Relaxed surfaces of NiBi4 (P4/nbm)

Miller indices refer to the conventional cell with roughly a = 6.7 Å, c = 6.2 Å. A slab's termination, or an adsorbate's site, needn't be the most stable one. Unless it was free, the lattice is the bulk crystal's, which may come from another functional.

A (111) slab (24 Bi and 6 Ni atoms), relaxed in r2SCAN+rVV10:
30
Lattice="9.0649 0 0 4.3772 7.938 0 0 0 24.6828" pbc="T T F"
Bi 7.691 1.865 7.286
Bi 4.431 1.832 7.503
Bi 10.465 6.965 7.503
Bi 6.099 6.278 8.011
Ni 6.056 3.359 8.898
Ni 12.586 7.651 8.898
Bi 3.601 4.803 9.005
Bi 1.235 1.307 9.363
Bi 8.462 4.419 9.363
Bi 6.057 0.9 10.094
Bi 7.617 7.174 10.834
Bi 5.761 3.977 11.486
Bi 3.92 7.093 11.486
Bi 10.611 3.59 11.668
Ni 1.508 0.832 12.341
Ni 8.178 4.888 12.341
Bi 8.14 2.13 13.015
Bi 3.925 1.743 13.196
Bi 10.143 6.565 13.196
Bi 6.447 6.484 13.849
Bi 3.629 4.82 14.589
Bi 1.224 1.301 15.319
Bi 8.451 4.413 15.319
Bi 6.085 0.917 15.678
Ni 3.63 2.361 15.785
Ni 10.542 6.007 15.785
Bi 7.964 7.38 16.671
Bi 5.255 3.888 17.179
Bi 12.663 6.693 17.179
Bi 11.06 3.855 17.397

A (112) slab (40 Bi and 10 Ni atoms), relaxed in r2SCAN+rVV10:
50
Lattice="9.2189 0 0 0 11.1654 0 0 0 28.0898" pbc="T T F"
Bi 2.305 8.607 7.391
Bi 6.914 8.092 7.511
Bi 0.714 0.119 8.399
Bi 3.895 0.119 8.399
Bi 0.084 6.193 8.678
Bi 4.526 6.193 8.678
Ni 0.089 8.809 9.025
Ni 4.521 8.809 9.025
Bi 6.914 10.191 9.696
Bi 6.914 4.316 9.869
Bi 2.305 4.194 10.054
Bi 2.305 9.416 10.525
Bi 4.837 2.256 11.214
Bi 8.991 2.256 11.214
Ni 4.642 5.048 11.317
Ni 9.186 5.048 11.317
Bi 5.137 7.86 11.466
Bi 8.691 7.86 11.466
Bi 2.305 6.341 12.428
Bi 2.305 0.827 12.545
Bi 6.914 0.289 12.897
Bi 6.914 5.549 12.926
Ni 0.015 1.399 14.045
Ni 4.595 1.399 14.045
Bi 0.373 4.119 13.954
Bi 4.236 4.119 13.954
Bi 0.373 9.844 14.136
Bi 4.236 9.844 14.136
Bi 6.914 2.508 15.193
Bi 6.914 8.414 15.163
Bi 2.305 1.97 15.545
Bi 2.305 7.621 15.661
Bi 5.137 6.103 16.624
Bi 8.691 6.103 16.624
Ni 4.642 8.915 16.773
Ni 9.186 8.915 16.773
Bi 4.837 0.542 16.876
Bi 8.991 0.542 16.876
Bi 2.305 4.547 17.564
Bi 2.305 9.768 18.036
Bi 6.914 9.647 18.221
Bi 6.914 3.772 18.394
Ni 0.089 5.154 19.065
Ni 4.521 5.154 19.065
Bi 0.084 7.77 19.412
Bi 4.526 7.77 19.412
Bi 0.714 2.678 19.691
Bi 3.895 2.678 19.691
Bi 6.914 5.871 20.579
Bi 2.305 5.355 20.699

A (112) slab (56 Bi and 14 Ni atoms), relaxed in r2SCAN+rVV10:
70
Lattice="9.2189 0 0 0 11.1654 0 0 0 33.2907" pbc="T T F"
Bi 6.914 8.212 7.308
Bi 2.305 8.53 7.321
Bi 0.715 0.105 8.324
Bi 3.894 0.105 8.324
Bi 4.627 6.185 8.492
Bi 9.202 6.185 8.492
Ni 0.076 8.781 8.916
Ni 4.534 8.781 8.916
Bi 6.914 10.149 9.62
Bi 2.305 4.211 9.801
Bi 6.914 4.173 9.757
Bi 2.305 9.386 10.419
Bi 4.704 2.185 11.074
Bi 9.124 2.185 11.074
Ni 4.635 4.929 11.181
Ni 9.193 4.929 11.181
Bi 5.178 7.738 11.302
Bi 8.65 7.738 11.302
Bi 2.305 6.245 12.21
Bi 2.305 0.694 12.612
Bi 6.914 0.405 12.734
Bi 6.914 5.359 12.791
Bi 0.482 4.027 13.837
Bi 4.127 4.027 13.837
Ni 0.016 1.326 14.048
Ni 4.593 1.326 14.048
Bi 0.211 9.728 13.994
Bi 4.399 9.728 13.994
Bi 6.914 2.586 15.023
Bi 6.914 8.103 15.128
Bi 2.305 7.661 15.46
Bi 2.305 1.861 15.637
Bi 4.972 5.946 16.597
Bi 8.856 5.946 16.597
Ni 4.616 8.758 16.645
Ni 9.212 8.758 16.645
Bi 4.972 0.406 16.693
Bi 8.856 0.406 16.693
Bi 2.305 4.49 17.654
Bi 2.305 9.855 17.831
Bi 6.914 9.413 18.163
Bi 6.914 3.766 18.268
Ni 0.016 5.025 19.242
Ni 4.593 5.025 19.242
Bi 0.211 7.789 19.297
Bi 4.399 7.789 19.297
Bi 0.482 2.324 19.454
Bi 4.127 2.324 19.454
Bi 6.914 0.992 20.5
Bi 6.914 5.946 20.557
Bi 2.305 5.657 20.679
Bi 2.305 0.106 21.081
Bi 5.178 9.779 21.989
Bi 8.65 9.779 21.989
Ni 4.635 1.422 22.11
Ni 9.193 1.422 22.11
Bi 4.704 4.166 22.216
Bi 9.124 4.166 22.216
Bi 2.305 8.13 22.872
Bi 2.305 2.14 23.49
Bi 6.914 2.178 23.534
Bi 6.914 7.367 23.671
Ni 0.076 8.735 24.375
Ni 4.534 8.735 24.375
Bi 4.627 0.166 24.799
Bi 9.202 0.166 24.799
Bi 0.715 6.246 24.967
Bi 3.894 6.246 24.967
Bi 2.305 8.986 25.97
Bi 6.914 9.304 25.982

A (302) slab (48 Bi and 12 Ni atoms), relaxed in r2SCAN+rVV10 with the first 25 atoms held:
60
Lattice="6.5187 0 0 0 22.9583 0 0 0 26.8625" pbc="T T F"
Bi 2.844 1.82 11.609
Bi 0.416 13.263 11.584
Ni 4.889 11.295 11.701
Bi 0.416 9.327 11.819
Bi 2.844 20.771 11.794
Bi 3.675 8.855 12.503
Bi 6.103 20.299 12.478
Ni 1.63 18.331 12.596
Bi 3.675 4.848 12.688
Bi 6.103 16.363 12.713
Bi 0.416 4.376 13.373
Bi 2.844 15.891 13.397
Ni 4.889 2.409 13.49
Bi 0.416 0.441 13.607
Bi 2.844 11.884 13.583
Bi 6.103 11.412 14.267
Bi 3.675 22.927 14.291
Ni 1.63 9.444 14.384
Bi 6.103 7.476 14.502
Bi 3.675 18.92 14.477
Bi 2.844 7.004 15.186
Bi 0.416 18.448 15.161
Ni 4.889 16.48 15.278
Bi 2.844 2.997 15.371
Bi 0.416 14.512 15.396
Bi 3.878 18.962 7.478
Bi 0.378 20.07 7.533
Bi 4.03 21.884 8.27
Bi 6.053 4.128 8.371
Bi 2.517 2.868 8.483
Bi 2.418 5.864 9.069
Bi 0.365 11.244 9.302
Ni 2.401 20.071 9.329
Bi 3.951 9.978 9.521
Ni 5.05 20.029 9.87
Bi 0.497 22.048 9.857
Bi 0.427 18.063 10.018
Ni 4.06 4.122 10.209
Bi 3.575 17.798 10.512
Bi 6.024 6.092 10.722
Ni 1.438 4.061 10.773
Bi 3.738 13.583 10.849
Bi 5.954 2.226 10.926
Ni 2.388 11.32 11.042
Ni 1.547 0.748 16.031
Bi 6.004 2.655 16.115
Bi 6.428 21.555 16.342
Bi 3.565 14.528 16.397
Bi 3.336 9.978 16.473
Ni 4.895 7.718 16.908
Bi 0.165 9.783 16.983
Bi 0.372 5.622 17.134
Bi 2.977 21.614 17.135
Bi 3.523 17.414 17.403
Bi 6.449 16.6 17.625
Bi 3.686 5.529 18.023
Bi 2.877 1.508 18.282
Bi 6.44 0.773 18.495
Bi 3.448 8.315 19.201
Bi 6.424 7.751 19.315

A (302) slab (72 Bi and 18 Ni atoms), relaxed in r2SCAN+rVV10 with the first 25 atoms held:
90
Lattice="6.5187 0 0 0 22.9583 0 0 0 32.2282" pbc="T T F"
Bi 6.103 11.412 14.267
Bi 3.675 22.927 14.291
Ni 1.63 9.444 14.384
Bi 6.103 7.476 14.502
Bi 3.675 18.92 14.477
Bi 2.844 7.004 15.186
Bi 0.416 18.448 15.161
Ni 4.889 16.48 15.278
Bi 2.844 2.997 15.371
Bi 0.416 14.512 15.396
Bi 6.103 2.525 16.055
Bi 3.675 14.04 16.08
Ni 1.63 0.558 16.173
Bi 3.675 10.033 16.265
Bi 6.103 21.548 16.29
Bi 0.416 9.561 16.95
Bi 2.844 21.076 16.974
Ni 4.889 7.593 17.067
Bi 0.416 5.626 17.184
Bi 2.844 17.069 17.16
Bi 6.103 16.597 17.844
Bi 3.675 5.153 17.869
Ni 1.63 14.629 17.961
Bi 3.675 1.147 18.054
Bi 6.103 12.661 18.079
Bi 3.946 18.985 7.461
Bi 0.457 20.058 7.559
Bi 0.173 4.655 8.35
Bi 4.15 21.928 8.334
Bi 2.886 3.016 8.738
Bi 1.267 11.532 8.672
Bi 4.163 10.401 9.083
Ni 2.486 20.109 9.317
Bi 2.625 6.371 9.439
Ni 4.529 4.654 9.895
Ni 5.12 19.976 9.857
Bi 0.579 22.096 9.857
Bi 0.487 17.985 10.008
Bi 4.006 13.205 10.068
Bi 3.669 17.698 10.371
Ni 1.545 4.19 10.807
Bi 5.843 2.494 10.861
Bi 6.282 6.358 10.956
Bi 0.344 9.683 11.029
Ni 2.498 11.249 10.999
Bi 0.431 12.998 11.42
Bi 2.684 1.692 11.572
Ni 4.849 11.223 11.83
Bi 3.041 20.697 11.781
Bi 3.287 8.928 12.239
Bi 6.316 20.277 12.362
Bi 3.682 4.762 12.495
Ni 1.734 18.293 12.54
Bi 6.376 16.244 12.806
Bi 3.146 15.91 13.221
Ni 4.784 2.408 13.433
Bi 0.397 4.333 13.372
Bi 2.773 11.84 13.531
Bi 0.356 0.469 13.627
Bi 0.441 0.84 18.661
Bi 2.848 12.209 18.739
Ni 4.87 21.735 18.814
Bi 0.223 19.694 19.072
Bi 0.994 7.546 19.515
Bi 4.05 8.101 19.452
Bi 3.491 19.345 19.67
Bi 3.478 15.333 20.033
Bi 0.987 3.865 20.216
Ni 2.927 5.757 20.457
Ni 4.818 12.996 20.492
Bi 0.314 14.938 20.506
Bi 4.304 3.483 20.697
Bi 6.321 10.73 20.831
Bi 3.028 22.369 20.858
Ni 1.532 20.128 21.435
Bi 6.196 22.16 21.362
Bi 3.284 10.926 21.615
Bi 6.277 17.976 21.841
Bi 4.713 6.559 22.305
Ni 6.178 4.272 22.542
Bi 1.418 6.385 22.599
Bi 2.865 17.977 22.579
Bi 1.223 1.953 22.755
Bi 3.459 13.753 22.785
Bi 6.442 12.979 22.876
Bi 4.638 2.092 23.504
Bi 2.994 20.824 23.674
Bi 0.003 20.294 23.834
Bi 1.319 4.241 24.808
Bi 4.765 4.772 24.893
